Relaxed structures from a DFT study of these cases:
- bis(cyclopentadienyl)dimethylhafnium adsorbed on a full inhibitor layer of trimethoxy(propyl)silane (bound by Si(nPr)(OMe)3 + H* → SiC5H13O2* + CH4O; 2.8 per nm²) on amorphous SiO2 with 4.1 OH per nm²
- the reaction O-[C5H13O2Si]* + HfCp2Me2 → O-Hf(C5H5)2Me* + [C5H13O2Si]Me (HfCp2Me2 = bis(cyclopentadienyl)dimethylhafnium) at a full inhibitor layer of trimethoxy(propyl)silane (bound by Si(nPr)(OMe)3 + H* → SiC5H13O2* + CH4O; 2.8 per nm²) on amorphous SiO2 with 4.1 OH per nm²
- the reaction O-H* + HfCp2Me2 → O-Hf(C5H5)2Me* + CH4 (HfCp2Me2 = bis(cyclopentadienyl)dimethylhafnium) at a full inhibitor layer of trimethoxy(propyl)silane (bound by Si(nPr)(OMe)3 + H* → SiC5H13O2* + CH4O; 2.8 per nm²) on amorphous SiO2 with 4.1 OH per nm²
- bis(cyclopentadienyl)dimethylhafnium adsorbed on a full inhibitor layer of trimethoxy(propyl)silane (bound by Si(nPr)(OMe)3 + H* → SiC5H13O2* + CH4O; 2.8 per nm²), less one molecule per cell, on amorphous SiO2 with 4.1 OH per nm²
- the reaction O-H* + HfCp2Me2 → O-Hf(C5H5)2Me* + CH4 (HfCp2Me2 = bis(cyclopentadienyl)dimethylhafnium) at a full inhibitor layer of trimethoxy(propyl)silane (bound by Si(nPr)(OMe)3 + H* → SiC5H13O2* + CH4O; 2.8 per nm²), less one molecule per cell, on amorphous SiO2 with 4.1 OH per nm²
- the reaction O-[C5H13O2Si]* + HfCp2Me2 → O-Hf(C5H5)2Me* + [C5H13O2Si]Me (HfCp2Me2 = bis(cyclopentadienyl)dimethylhafnium) at a full inhibitor layer of trimethoxy(propyl)silane (bound by Si(nPr)(OMe)3 + H* → SiC5H13O2* + CH4O; 2.8 per nm²), less one molecule per cell, on amorphous SiO2 with 4.1 OH per nm²

They can include metastable forms and reference structures, such as a clean host or a free molecule. Learned potentials proposed many of the starting structures, and made any amorphous part.

A slab (C32H76HfO68Si33), relaxed in r2SCAN+rVV10 with the first 34 atoms held:
210
Lattice="12.0481 0 0 -0.1842 12.0409 0 0 0 32.5" pbc="T T F"
H 6.495 8.504 6
H 1.397 2.37 6.221
H 5.891 4.253 6.189
H 11.44 11.547 6.236
O 0.269 11.591 6.618
O 0.771 2.226 6.933
O 8.161 3.645 7.092
H 10.633 4.226 7.212
Si 6.606 3.958 7.436
Si 6.571 8.685 7.449
Si 0.771 0.764 7.654
O 7.192 10.182 7.744
H 2.94 4.14 7.884
Si 9.444 3.98 8.027
O 5.941 2.668 8.148
O 7.549 7.546 8.092
O 5.076 8.57 8.086
O 2.237 0.405 8.21
O 6.488 5.182 8.481
O 9.145 0.083 8.704
O 11.695 0.874 8.784
O 9.067 5.368 8.81
O 3.884 10.753 8.875
O 9.703 2.679 8.951
Si 7.654 6.183 8.968
Si 7.948 10.878 9.001
Si 3.326 0.06 9.347
Si 10.2 1.178 9.301
Si 4.285 9.267 9.312
O 8.806 9.659 9.647
O 2.968 8.441 9.835
O 6.863 11.426 10.101
O 5.329 9.28 10.562
O 2.308 11.819 10.685
Si 3.013 4.304 9.328
O 3.029 5.898 9.471
O 4.47 1.161 9.66
Si 5.358 2.513 9.657
O 4.372 3.738 9.993
O 1.788 3.616 10.141
O 7.316 6.468 10.515
Si 2.852 7.026 10.582
O 6.543 2.623 10.761
O 10.356 1.102 10.907
Si 9.195 9.488 11.219
O 1.404 6.782 11.282
O 10.658 10.076 11.495
O 11.741 3.286 11.575
O 4.127 7.044 11.601
O 9.042 3.181 11.747
Si 1.312 3.333 11.663
O 9.034 7.971 11.727
Si 7.108 11.487 11.717
Si 10.453 2.372 11.914
Si 4.996 8.396 11.922
Si 7.602 2.448 11.971
Si 7.702 7.068 11.96
Si 1.992 0.313 12.118
O 7.946 0.872 12.051
O 8.159 10.347 12.102
O 1.987 1.946 12.2
O 0.299 11.879 12.356
O 6.426 7.935 12.52
O 1.743 4.583 12.639
Si 1.186 6.12 12.755
Si 11.381 10.678 12.808
O 5.887 11.296 12.768
O 4.027 9.268 12.882
O 8.058 5.906 12.998
O 2.737 11.628 13.225
O 0.199 9.415 13.335
O 10.693 1.902 13.438
O 7.039 2.829 13.435
O 11.745 6.058 13.399
O 1.922 7.229 13.708
Si 3.346 10.301 13.928
O 10.333 11.343 13.869
Si 1.107 8.521 14.33
H 10.066 3.92 14.35
H 5.306 4.849 14.404
Si 5.9 11.365 14.414
Si 10.226 0.779 14.518
H 4.39 3.326 14.476
Si 8.571 5.626 14.517
O 9.183 4.128 14.663
Si 7.307 1.99 14.82
H 3.558 4.866 14.758
O 2.262 9.518 14.847
O 6.145 0.855 14.87
O 8.682 1.122 14.855
C 4.493 4.326 14.912
Si 11.32 6.483 14.943
O 9.732 6.72 14.882
H 4.301 7.674 14.922
O 4.477 10.806 14.946
H 1.267 2.292 15.002
O 7.024 10.434 15.102
H 2.562 1.104 15.317
O 0.071 7.846 15.375
H 9.758 9.346 15.408
O 7.35 5.716 15.548
C 1.993 1.937 15.743
H 6.94 6.604 15.674
O 11.057 0.964 15.873
O 11.759 5.295 15.942
C 4.717 7.673 15.93
O 6.104 8.006 15.88
H 2.685 2.749 15.971
O 7.071 2.916 16.099
O 4.735 4.265 16.313
H 4.622 6.67 16.344
Si 6.848 9.389 16.368
H 4.159 8.38 16.548
C 9.558 9.467 16.472
H 9.566 10.532 16.713
O 0.27 11.044 16.688
O 8.311 8.871 16.818
Si 0.069 0.559 17.047
O 1.352 1.56 16.951
H 10.338 8.962 17.038
Si 5.87 3.398 17.104
H 2.252 6.642 17.062
H 4.758 1.228 17.161
H 9.463 2.782 17.214
H 9.081 4.501 17.315
H 0.823 9.2 17.379
H 2.126 10.409 17.375
H 4.879 10.328 17.515
H 1.816 4.143 17.644
Si 11.751 5.208 17.594
C 1.06 10.248 17.564
H 8.946 0.246 17.786
C 9.551 3.669 17.84
C 5.928 10.157 17.781
C 5.134 1.911 17.933
H 7.595 5.99 17.89
H 6.347 11.157 17.942
O 10.979 6.598 17.995
O 10.927 3.916 18.124
H 3.403 5.849 18.112
C 2.368 6.201 18.061
H 5.864 6.275 18.143
C 1.429 4.998 18.209
O 6.462 4.298 18.321
H 5.942 1.368 18.443
H 3.22 2.783 18.411
C 6.723 5.682 18.468
H 0.849 10.469 18.616
C 11.522 0.728 18.791
H 9.019 3.5 18.779
C 9.035 0.151 18.873
H 3.039 0.314 18.86
H 11.219 1.768 18.944
C 4.017 2.243 18.926
H 5.531 8.374 18.936
H 9.499 7.559 19.023
H 2.812 8.12 18.986
H 10.475 10.782 18.965
C 2.143 7.266 19.127
H 1.117 7.637 19.105
C 6.024 9.342 19.078
C 10.286 6.828 19.214
H 8.128 11.446 19.209
H 8.749 1.112 19.309
H 1.403 4.667 19.254
H 7.075 9.116 19.291
C 10.261 11.803 19.299
H 0.388 0.616 19.389
H 6.906 5.875 19.527
C 3.427 1.015 19.604
H 9.826 5.909 19.592
H 4.403 2.92 19.693
H 10.963 7.218 19.979
H 6.715 3.122 20.145
H 4.823 4.887 20.138
H 2.336 6.859 20.123
H 4.333 10.232 20.097
H 4.183 0.494 20.194
H 2.602 1.286 20.269
C 5.399 10.059 20.266
H 5.872 11.033 20.421
H 10.293 11.775 20.392
C 4.672 5.232 21.149
H 5.66 7.223 21.148
C 7.036 2.941 21.16
H 9.031 3.93 21.214
H 5.502 9.488 21.191
H 8.189 6.488 21.504
C 8.263 3.366 21.721
C 5.101 6.469 21.678
H 5.341 1.801 22.058
H 3.542 3.555 22.089
C 6.313 2.257 22.172
C 4 4.528 22.181
C 7.974 6.245 22.552
Hf 6.411 4.657 22.846
H 8.925 5.943 23.006
C 4.707 6.528 23.032
H 7.657 7.178 23.031
C 8.292 2.961 23.073
C 4.021 5.333 23.342
C 7.092 2.27 23.351
H 4.924 7.329 23.721
H 9.078 3.173 23.782
H 6.812 1.851 24.305
H 3.613 5.07 24.306
C 6.425 4.68 25.087
H 5.731 3.967 25.545
H 7.422 4.437 25.469
H 6.153 5.671 25.466

A slab (C32H76HfO68Si33), relaxed in r2SCAN+rVV10 with the first 34 atoms held:
210
Lattice="12.0481 0 0 -0.1842 12.0409 0 0 0 32.5" pbc="T T F"
H 6.495 8.504 6
H 1.397 2.37 6.221
H 5.891 4.253 6.189
H 11.44 11.547 6.236
O 0.269 11.591 6.618
O 0.771 2.226 6.933
O 8.161 3.645 7.092
H 10.633 4.226 7.212
Si 6.606 3.958 7.436
Si 6.571 8.685 7.449
Si 0.771 0.764 7.654
O 7.192 10.182 7.744
H 2.94 4.14 7.884
Si 9.444 3.98 8.027
O 5.941 2.668 8.148
O 7.549 7.546 8.092
O 5.076 8.57 8.086
O 2.237 0.405 8.21
O 6.488 5.182 8.481
O 9.145 0.083 8.704
O 11.695 0.874 8.784
O 9.067 5.368 8.81
O 3.884 10.753 8.875
O 9.703 2.679 8.951
Si 7.654 6.183 8.968
Si 7.948 10.878 9.001
Si 3.326 0.06 9.347
Si 10.2 1.178 9.301
Si 4.285 9.267 9.312
O 8.806 9.659 9.647
O 2.968 8.441 9.835
O 6.863 11.426 10.101
O 5.329 9.28 10.562
O 2.308 11.819 10.685
Si 3.022 4.303 9.329
O 3.027 5.897 9.479
O 4.472 1.162 9.663
Si 5.364 2.513 9.659
O 4.385 3.742 9.994
O 1.804 3.6 10.137
O 7.308 6.467 10.517
Si 2.845 7.027 10.589
O 6.561 2.625 10.758
O 10.351 1.092 10.903
Si 9.196 9.482 11.219
O 1.4 6.775 11.294
O 10.662 10.054 11.504
O 11.754 3.275 11.557
O 4.12 7.05 11.607
Si 1.325 3.325 11.661
O 9.024 7.965 11.721
Si 7.107 11.478 11.718
O 9.065 3.171 11.81
Si 10.488 2.345 11.917
Si 4.981 8.408 11.924
O 7.955 0.862 12.043
Si 7.606 2.431 11.976
Si 7.679 7.085 11.96
Si 1.99 0.303 12.122
O 8.16 10.341 12.103
O 1.983 1.934 12.204
O 0.303 11.848 12.35
O 6.414 7.962 12.521
O 1.763 4.572 12.633
Si 1.199 6.106 12.77
Si 11.386 10.653 12.82
O 5.89 11.303 12.774
O 4.012 9.288 12.873
O 8.003 5.944 13.027
O 2.729 11.637 13.246
O 10.733 1.86 13.423
O 7.053 2.82 13.441
O 11.774 6.022 13.442
O 0.193 9.389 13.361
H 9.343 3.879 13.63
O 1.947 7.218 13.708
Si 3.339 10.306 13.939
O 10.337 11.327 13.873
Si 1.118 8.494 14.345
H 5.42 4.855 14.415
Si 5.899 11.369 14.421
Si 10.245 0.77 14.518
H 4.403 3.396 14.509
O 9.244 4.205 14.532
Si 8.571 5.684 14.533
H 3.677 4.994 14.747
O 8.701 1.137 14.849
Si 7.314 1.987 14.837
O 6.15 0.858 14.884
C 4.571 4.395 14.925
O 9.745 6.766 14.876
H 4.444 7.711 14.887
O 2.267 9.505 14.852
H 1.06 2.594 15.003
Si 11.322 6.45 14.976
O 4.479 10.806 14.952
O 7.032 10.45 15.107
H 9.628 9.324 15.236
H 2.55 1.646 15.277
O 0.11 7.803 15.402
O 7.412 5.753 15.633
C 1.846 2.356 15.726
H 7.031 6.643 15.818
O 11.08 0.945 15.867
C 4.779 7.731 15.925
H 2.383 3.273 15.972
O 11.699 5.288 16.031
O 6.171 8.041 15.979
O 7.087 2.929 16.104
O 4.794 4.347 16.329
C 9.599 9.489 16.311
H 4.632 6.741 16.358
Si 6.897 9.453 16.415
H 4.185 8.462 16.477
H 9.717 10.555 16.511
O 0.528 11.229 16.672
H 9.736 2.947 16.8
H 10.417 8.945 16.772
O 1.298 1.838 16.93
O 8.381 9.003 16.865
Si 0.148 0.69 17.028
Si 5.908 3.454 17.124
H 2.445 6.334 17.11
H 4.709 1.316 17.231
H 8.963 4.457 17.31
H 1.384 9.495 17.339
H 2.477 10.892 17.312
C 1.453 10.567 17.524
H 9.106 0.143 17.647
C 9.557 3.606 17.648
H 4.912 10.3 17.601
Si 11.605 5.322 17.679
C 5.98 10.21 17.833
H 6.076 6.3 17.855
O 10.769 6.706 17.941
C 5.141 1.998 17.974
H 6.33 11.238 17.979
O 10.798 4.019 18.22
C 2.139 6.435 18.158
H 1.611 7.391 18.229
H 1.664 4.32 18.307
O 6.536 4.335 18.332
H 7.771 6.001 18.271
H 8.986 3.073 18.409
H 5.943 1.434 18.469
H 3.254 2.898 18.486
C 1.194 5.287 18.517
C 6.738 5.725 18.5
H 1.235 10.753 18.582
H 11.607 8.417 18.739
C 8.97 11.999 18.724
C 11.572 0.776 18.765
H 4.022 7.304 18.815
H 10.721 10.753 18.821
H 11.161 1.776 18.931
C 4.079 2.4 19.003
H 3.942 5.544 18.958
C 10.901 7.626 19.012
H 5.805 8.38 18.971
H 8.328 11.149 18.952
H 3.103 0.474 19.115
C 3.366 6.466 19.058
C 6.174 9.4 19.124
H 8.739 0.834 19.225
H 9.926 8.078 19.2
C 10.394 11.73 19.195
H 7.244 9.294 19.331
H 0.426 0.737 19.389
H 6.516 5.971 19.54
H 1.003 5.288 19.599
H 4.5 3.137 19.697
C 3.535 1.217 19.79
H 11.244 7.145 19.932
H 7.095 2.997 20.062
H 9.293 5.264 20.068
H 3.075 6.565 20.107
H 4.403 10.13 20.14
C 5.475 10.02 20.325
H 10.387 11.648 20.287
H 4.329 0.727 20.357
H 2.757 1.526 20.492
H 5.878 11.013 20.537
H 9.681 2.705 20.713
C 7.476 2.621 21.002
C 9.282 5.625 21.087
H 7.597 7.081 21.106
H 5.6 9.407 21.221
C 8.838 2.48 21.351
H 5.485 5.051 21.37
C 8.401 6.588 21.63
H 10.972 4.506 22.019
C 6.7 2.245 22.128
C 10.174 5.227 22.117
H 5.623 2.256 22.179
C 5.839 5.139 22.404
C 8.906 2.051 22.695
Hf 7.922 4.364 22.73
H 5.724 6.186 22.702
H 5.148 4.547 23.017
C 8.73 6.766 22.99
C 7.582 1.894 23.171
H 9.808 1.878 23.264
C 9.83 5.933 23.291
H 8.206 7.4 23.69
H 7.303 1.58 24.164
H 10.3 5.83 24.256
C 7.849 4.315 24.97
H 6.964 3.763 25.303
H 8.714 3.826 25.432
H 7.787 5.322 25.395

A slab (C32H76HfO68Si33), relaxed in r2SCAN+rVV10 with the first 34 atoms held:
210
Lattice="12.0481 0 0 -0.1842 12.0409 0 0 0 32.5" pbc="T T F"
H 6.495 8.504 6
H 1.397 2.37 6.221
H 5.891 4.253 6.189
H 11.44 11.547 6.236
O 0.269 11.591 6.618
O 0.771 2.226 6.933
O 8.161 3.645 7.092
H 10.633 4.226 7.212
Si 6.606 3.958 7.436
Si 6.571 8.685 7.449
Si 0.771 0.764 7.654
O 7.192 10.182 7.744
H 2.94 4.14 7.884
Si 9.444 3.98 8.027
O 5.941 2.668 8.148
O 7.549 7.546 8.092
O 5.076 8.57 8.086
O 2.237 0.405 8.21
O 6.488 5.182 8.481
O 9.145 0.083 8.704
O 11.695 0.874 8.784
O 9.067 5.368 8.81
O 3.884 10.753 8.875
O 9.703 2.679 8.951
Si 7.654 6.183 8.968
Si 7.948 10.878 9.001
Si 3.326 0.06 9.347
Si 10.2 1.178 9.301
Si 4.285 9.267 9.312
O 8.806 9.659 9.647
O 2.968 8.441 9.835
O 6.863 11.426 10.101
O 5.329 9.28 10.562
O 2.308 11.819 10.685
Si 3.012 4.301 9.328
O 3.026 5.897 9.468
O 4.47 1.161 9.66
Si 5.357 2.513 9.658
O 4.373 3.739 9.993
O 1.789 3.61 10.142
O 7.305 6.47 10.513
Si 2.854 7.025 10.579
O 6.539 2.621 10.765
O 10.355 1.107 10.906
Si 9.19 9.479 11.22
O 1.407 6.785 11.282
O 10.657 10.055 11.502
O 11.737 3.29 11.575
O 4.128 7.042 11.598
O 9.039 3.177 11.735
Si 1.305 3.328 11.664
O 9.023 7.962 11.731
Si 7.106 11.484 11.717
Si 10.451 2.376 11.924
Si 4.991 8.397 11.921
Si 7.605 2.448 11.969
Si 7.688 7.063 11.96
Si 1.987 0.306 12.119
O 7.935 0.869 12.06
O 8.158 10.345 12.103
O 1.974 1.938 12.203
O 0.303 11.85 12.358
O 6.42 7.937 12.524
O 1.744 4.579 12.638
Si 1.194 6.117 12.75
Si 11.383 10.654 12.816
O 5.883 11.286 12.767
O 4.019 9.267 12.88
O 8.021 5.89 12.995
O 2.735 11.629 13.233
O 0.197 9.386 13.342
O 10.713 1.853 13.421
O 7.054 2.839 13.438
O 11.75 6.072 13.384
O 1.939 7.214 13.71
Si 3.344 10.299 13.931
O 10.341 11.312 13.887
Si 1.117 8.501 14.333
H 5.344 4.858 14.407
Si 5.9 11.361 14.411
Si 10.233 0.761 14.51
H 4.397 3.352 14.469
O 9.262 4.164 14.538
Si 8.572 5.639 14.501
Si 7.316 1.983 14.811
H 3.597 4.908 14.759
O 9.717 6.759 14.85
O 2.265 9.507 14.849
O 6.147 0.855 14.861
O 8.689 1.114 14.852
C 4.521 4.347 14.91
Si 11.3 6.487 14.913
H 4.332 7.698 14.923
O 4.479 10.8 14.949
H 1.224 2.323 14.967
H 10.023 4.056 15.12
O 7.03 10.437 15.101
H 2.562 1.184 15.282
O 0.089 7.815 15.384
H 9.774 9.369 15.397
O 7.375 5.727 15.565
C 1.967 2 15.705
H 6.966 6.614 15.703
O 11.05 0.962 15.876
H 2.631 2.836 15.924
O 11.654 5.271 15.929
C 4.733 7.69 15.937
O 6.123 8.012 15.909
O 7.096 2.912 16.095
O 4.759 4.272 16.313
H 4.625 6.686 16.346
Si 6.87 9.401 16.374
C 9.581 9.482 16.463
H 4.172 8.399 16.55
H 9.589 10.545 16.712
O 0.323 11.07 16.654
O 8.337 8.882 16.814
O 1.346 1.607 16.921
Si 0.091 0.573 17.028
H 10.366 8.973 17.02
H 4.786 1.217 17.127
Si 5.889 3.392 17.097
H 2.207 6.757 17.056
H 9.484 2.751 17.274
H 9.079 4.479 17.317
H 0.866 9.221 17.337
H 2.173 10.425 17.349
C 1.105 10.267 17.53
H 1.832 4.238 17.56
Si 11.725 5.235 17.587
H 4.916 10.334 17.56
H 8.964 0.27 17.82
C 5.974 10.174 17.799
C 5.147 1.899 17.908
C 9.559 3.664 17.867
H 7.599 5.997 17.937
H 6.389 11.177 17.949
C 2.323 6.296 18.046
O 10.943 6.618 17.982
O 10.93 3.935 18.15
H 3.367 5.974 18.105
H 5.855 6.248 18.126
C 1.422 5.061 18.157
O 6.484 4.281 18.321
H 5.954 1.36 18.424
H 3.209 2.731 18.376
C 6.713 5.67 18.482
H 0.889 10.481 18.582
H 3.075 0.261 18.82
C 11.567 0.714 18.782
H 9.018 3.523 18.805
C 9.079 0.15 18.903
C 4.017 2.208 18.894
H 10.51 10.767 18.91
H 11.265 1.75 18.962
H 9.475 7.607 18.999
H 2.725 8.187 19.044
H 5.633 8.382 18.955
C 2.053 7.328 19.133
H 1.027 7.698 19.08
C 6.116 9.357 19.092
H 1.42 4.695 19.191
C 10.265 6.882 19.203
H 8.173 11.445 19.24
H 7.175 9.145 19.273
C 10.311 11.777 19.284
H 0.44 0.589 19.365
H 8.816 1.104 19.367
H 6.851 5.863 19.548
C 3.455 0.964 19.566
H 9.813 5.973 19.614
H 4.385 2.889 19.665
H 10.953 7.297 19.946
H 4.681 4.882 19.989
H 4.226 0.452 20.145
H 2.208 6.891 20.123
H 2.631 1.212 20.241
H 6.629 3.176 20.222
H 4.439 10.188 20.189
C 5.518 10.056 20.306
H 5.962 11.047 20.437
H 10.367 11.709 20.375
C 4.43 5.262 20.966
H 5.346 7.287 20.962
H 5.692 9.493 21.225
C 6.86 3.055 21.27
H 8.809 4.116 21.456
C 4.768 6.535 21.475
H 7.874 6.64 21.556
C 8.016 3.547 21.918
H 3.274 3.585 21.878
C 3.69 4.577 21.965
H 5.128 1.894 22.065
C 6.07 2.39 22.245
C 7.561 6.447 22.59
Hf 6.031 4.817 22.821
C 4.251 6.636 22.784
H 7.173 7.394 22.982
C 3.581 5.431 23.086
H 8.469 6.201 23.151
C 7.936 3.202 23.285
C 6.738 2.482 23.486
H 4.381 7.472 23.455
H 3.097 5.193 24.021
H 8.647 3.472 24.051
H 6.385 2.095 24.43
C 5.848 4.939 25.049
H 5.523 5.939 25.357
H 5.131 4.23 25.479
H 6.812 4.738 25.528

A slab (C20H60O68Si33), relaxed in r2SCAN+rVV10 with the first 34 atoms held:
181
Lattice="12.0481 0 0 -0.1842 12.0409 0 0 0 30" pbc="T T F"
H 6.495 8.504 6
H 1.397 2.37 6.221
H 5.891 4.253 6.189
H 11.44 11.547 6.235
O 0.269 11.591 6.618
O 0.771 2.226 6.933
O 8.161 3.645 7.092
H 10.633 4.226 7.212
Si 6.606 3.958 7.436
Si 6.571 8.685 7.449
Si 0.771 0.764 7.654
O 7.192 10.182 7.744
H 2.94 4.14 7.884
Si 9.444 3.98 8.027
O 5.941 2.668 8.148
O 7.549 7.546 8.092
O 5.076 8.57 8.086
O 2.237 0.405 8.21
O 6.488 5.182 8.481
O 9.145 0.083 8.704
O 11.695 0.874 8.784
O 9.067 5.368 8.81
O 3.884 10.753 8.875
O 9.703 2.679 8.951
Si 7.654 6.183 8.968
Si 7.948 10.878 9.001
Si 3.326 0.06 9.346
Si 10.2 1.178 9.301
Si 4.285 9.267 9.312
O 8.806 9.659 9.647
O 2.968 8.441 9.835
O 6.863 11.426 10.101
O 5.329 9.28 10.562
O 2.308 11.819 10.685
Si 3.014 4.306 9.326
O 3.039 5.9 9.466
O 4.47 1.16 9.66
Si 5.357 2.513 9.657
O 4.369 3.736 9.993
O 1.784 3.624 10.136
O 7.319 6.463 10.52
Si 2.853 7.025 10.579
O 6.54 2.627 10.763
O 10.351 1.102 10.907
Si 9.19 9.483 11.221
O 1.402 6.777 11.27
O 10.655 10.069 11.494
O 11.737 3.288 11.568
O 4.123 7.046 11.603
O 9.038 3.187 11.745
Si 1.308 3.336 11.657
O 9.024 7.969 11.735
Si 7.108 11.49 11.717
Si 10.448 2.375 11.908
Si 4.989 8.401 11.921
Si 7.598 2.453 11.973
Si 7.692 7.065 11.97
Si 1.985 0.317 12.113
O 7.941 0.876 12.05
O 8.159 10.35 12.103
O 1.983 1.949 12.192
O 0.289 11.886 12.34
O 6.418 7.939 12.522
O 1.738 4.583 12.637
Si 1.183 6.12 12.744
Si 11.379 10.682 12.801
O 5.888 11.296 12.77
O 4.017 9.282 12.869
O 8.028 5.91 13.025
O 2.717 11.636 13.234
O 0.208 9.426 13.327
O 10.684 1.912 13.435
O 7.042 2.839 13.439
O 11.738 6.065 13.378
O 1.92 7.226 13.697
Si 3.338 10.308 13.924
O 10.331 11.349 13.861
H 10.032 3.907 14.302
Si 1.108 8.521 14.318
Si 5.892 11.378 14.414
Si 10.217 0.784 14.51
H 4.406 3.32 14.542
H 5.356 4.822 14.464
Si 8.565 5.63 14.539
O 9.181 4.134 14.684
O 8.671 1.119 14.846
Si 7.3 1.996 14.824
H 3.609 4.881 14.804
H 4.404 7.682 14.828
O 2.265 9.511 14.843
O 6.128 0.871 14.859
H 1.223 2.119 14.877
Si 11.318 6.485 14.923
O 9.731 6.729 14.87
O 4.469 10.814 14.94
C 4.53 4.32 14.971
O 7.016 10.463 15.124
H 9.645 9.291 15.339
H 2.721 1.292 15.38
O 0.069 7.847 15.359
O 7.38 5.723 15.61
C 1.959 2.017 15.681
H 6.979 6.614 15.744
H 2.438 2.985 15.833
O 11.048 0.97 15.864
O 11.763 5.291 15.913
C 4.762 7.683 15.858
O 6.148 8.021 15.891
O 7.073 2.905 16.115
H 4.645 6.68 16.267
O 4.76 4.263 16.374
H 4.165 8.387 16.441
Si 6.839 9.427 16.396
C 9.553 9.475 16.408
H 9.649 10.546 16.591
O 0.339 11.093 16.634
O 1.346 1.631 16.902
H 10.351 8.947 16.926
O 8.31 8.986 16.904
Si 0.096 0.592 17.012
H 2.236 6.624 16.958
H 4.757 1.199 17.204
Si 5.89 3.373 17.152
H 9.424 2.827 17.255
H 0.932 9.255 17.302
H 2.203 10.496 17.335
H 9.058 4.548 17.397
C 1.139 10.305 17.506
H 4.823 10.352 17.469
H 1.814 4.142 17.649
Si 11.753 5.218 17.563
H 8.989 0.189 17.723
C 5.847 10.132 17.791
C 9.543 3.704 17.89
O 10.988 6.62 17.938
C 5.139 1.89 17.965
H 3.405 5.865 18.012
H 5.75 6.149 18.026
C 2.37 6.216 17.969
O 10.933 3.936 18.119
H 6.277 11.1 18.067
C 1.432 5.023 18.177
H 7.51 6.055 18.179
H 3.218 2.758 18.404
O 6.508 4.25 18.371
H 5.938 1.35 18.491
C 6.567 5.65 18.551
H 0.911 10.503 18.559
H 5.337 8.257 18.735
C 9.081 0.073 18.807
C 11.553 0.715 18.759
H 9.051 3.529 18.848
H 2.818 8.171 18.814
H 10.553 10.742 18.848
H 11.218 1.741 18.937
C 4.024 2.26 18.948
H 9.542 7.645 18.947
H 3.063 0.325 18.97
C 2.163 7.317 19
H 1.133 7.677 18.991
C 5.831 9.196 19.008
H 8.189 11.346 19.125
H 1.414 4.736 19.235
C 10.321 6.91 19.156
C 10.314 11.743 19.225
H 8.778 1.022 19.258
H 6.857 8.926 19.277
H 0.417 0.611 19.36
H 6.479 5.861 19.62
H 9.858 6.015 19.582
C 3.452 1.057 19.682
H 4.405 2.986 19.674
H 11.019 7.326 19.889
H 2.38 6.947 20.006
H 4.098 10.077 19.968
C 5.127 9.803 20.213
H 4.218 0.563 20.284
H 2.635 1.346 20.348
H 10.345 11.666 20.316
H 5.636 10.711 20.543
H 5.099 9.106 21.053
